Relaxed surfaces of Mg3HgO4 (Pmn21)

Miller indices refer to the conventional cell with roughly a = 6.8 Å, b = 5.9 Å, c = 5.4 Å. A slab's termination, or an adsorbate's site, needn't be the most stable one. Unless it was free, the lattice is the bulk crystal's, which may come from another functional.

A (010) slab (4 Hg, 12 Mg and 16 O atoms), relaxed in r2SCAN+rVV10:
32
Lattice="5.3578 0 0 0 6.6912 0 0 0 24.0502" pbc="T T F"
O 0.367 0 7.211
O 0.73 3.346 7.405
Hg 2.433 0 7.519
Mg 2.59 3.346 7.504
Mg 0.014 1.702 8.103
Mg 0.014 4.99 8.103
O 3.43 1.826 8.299
O 3.43 4.865 8.299
O 0.765 1.508 9.967
O 0.765 5.183 9.967
Mg 2.718 1.68 10.15
Mg 2.718 5.011 10.15
O 3.426 0 10.86
Mg 0.035 0 10.968
Hg 0.06 3.346 11.008
O 3.111 3.346 11.143
O 0.432 0 12.907
Hg 2.739 0 13.042
Mg 2.714 3.346 13.082
O 0.747 3.346 13.19
Mg 0.039 1.665 13.9
Mg 0.039 5.026 13.9
O 3.444 1.838 14.083
O 3.444 4.853 14.083
O 0.751 1.52 15.752
O 0.751 5.171 15.752
Mg 2.693 1.644 15.947
Mg 2.693 5.047 15.947
Mg 5.269 0 16.547
Hg 5.112 3.346 16.531
O 3.409 0 16.645
O 3.046 3.346 16.839

A (110) slab (6 Hg, 18 Mg and 24 O atoms), relaxed in r2SCAN+rVV10:
48
Lattice="5.3578 0 0 0 8.8458 0 0 0 26.704" pbc="T T F"
O 3.087 1.932 7.214
Hg 5.133 1.568 7.339
O 0.799 8.621 7.605
Mg 2.625 0.136 7.69
O 3.414 5.042 8.403
Mg 5.28 4.962 8.518
Mg 2.675 3.284 8.554
O 0.721 3.237 8.744
O 3.425 8.07 9.181
Mg 0.022 8.115 9.325
O 0.743 6.338 9.58
Mg 2.706 6.292 9.663
O 3.424 2.725 10.338
Mg 0.027 2.488 10.433
O 0.411 0.563 10.774
Hg 2.71 0.677 10.82
Hg 0.012 5.687 11.633
O 3.084 5.727 11.568
Mg 2.703 3.791 11.823
O 0.745 3.583 11.905
Mg 0.022 0.001 12.637
O 3.422 8.776 12.809
Mg 2.698 6.98 13.038
O 0.739 7.101 13.213
O 3.418 2.999 13.491
Mg 0.019 3.12 13.666
O 0.743 1.324 13.895
Mg 2.701 1.253 14.067
O 3.423 6.517 14.799
Mg 0.024 6.309 14.881
O 0.405 4.373 15.136
Hg 2.691 4.412 15.071
Hg 0.031 0.576 15.884
O 3.089 0.69 15.93
Mg 2.706 7.611 16.271
O 0.745 7.374 16.366
Mg 0.027 3.808 17.041
O 3.422 3.761 17.124
Mg 2.7 1.985 17.379
O 0.747 2.029 17.523
O 3.4 6.863 17.96
Mg 5.354 6.816 18.15
Mg 2.601 5.137 18.186
O 0.735 5.058 18.301
Mg 5.304 1.117 19.014
O 3.478 1.478 19.099
Hg 2.454 8.531 19.365
O 0.408 8.168 19.49

A (120) slab (8 Hg, 24 Mg and 32 O atoms), relaxed in r2SCAN+rVV10:
64
Lattice="5.3578 0 0 0 14.5796 0 0 0 24.4115" pbc="T T F"
O 0.745 1.206 7.288
Mg 2.616 1.32 7.351
Mg 5.303 2.898 7.535
O 3.428 3.011 7.466
O 0.777 6.76 7.734
Mg 2.622 7.039 7.935
Hg 5.222 8.631 8.149
O 3.11 8.874 8.111
O 0.39 12.628 8.469
Mg 0.022 14.538 8.584
O 3.43 0.18 8.678
Hg 2.476 12.742 8.72
O 0.747 3.953 8.944
Mg 2.714 3.872 9.041
O 3.421 5.709 9.079
Mg 0.021 5.733 9.21
Mg 2.676 9.664 9.824
O 0.732 9.687 9.993
Mg 0.003 11.504 10.008
O 3.427 11.421 10.211
O 0.749 0.562 10.382
Mg 2.713 0.798 10.43
Hg 0.036 2.657 10.674
O 3.089 2.737 10.683
O 0.41 6.507 10.999
Hg 2.707 6.551 11.101
Mg 0.023 8.438 11.336
O 3.425 8.656 11.341
O 0.751 12.379 11.636
Mg 2.706 12.272 11.831
O 3.415 14.117 11.777
Mg 0.027 14.169 11.929
Mg 2.706 3.482 12.482
O 0.736 3.534 12.634
Mg 0.027 5.378 12.581
O 3.43 5.271 12.776
O 0.746 8.994 13.071
Mg 2.702 9.213 13.076
Hg 0.028 11.099 13.311
O 3.089 11.144 13.413
O 0.41 0.334 13.728
Hg 2.715 0.414 13.737
Mg 0.034 2.273 13.981
O 3.428 2.509 14.03
O 0.748 6.229 14.201
Mg 2.682 6.147 14.404
O 3.41 7.964 14.418
Mg 5.355 7.987 14.587
Mg 2.7 11.917 15.202
O 0.742 11.941 15.332
Mg 0.035 13.778 15.37
O 3.426 13.698 15.467
O 0.751 2.891 15.734
Hg 5.155 4.908 15.692
Mg 2.701 3.112 15.828
O 3.069 5.022 15.942
O 0.431 8.776 16.301
Hg 2.543 9.02 16.262
Mg 5.301 10.612 16.476
O 3.456 10.891 16.678
O 0.749 0.06 16.945
Mg 2.624 0.173 16.876
Mg 5.295 1.751 17.06
O 3.424 1.865 17.123
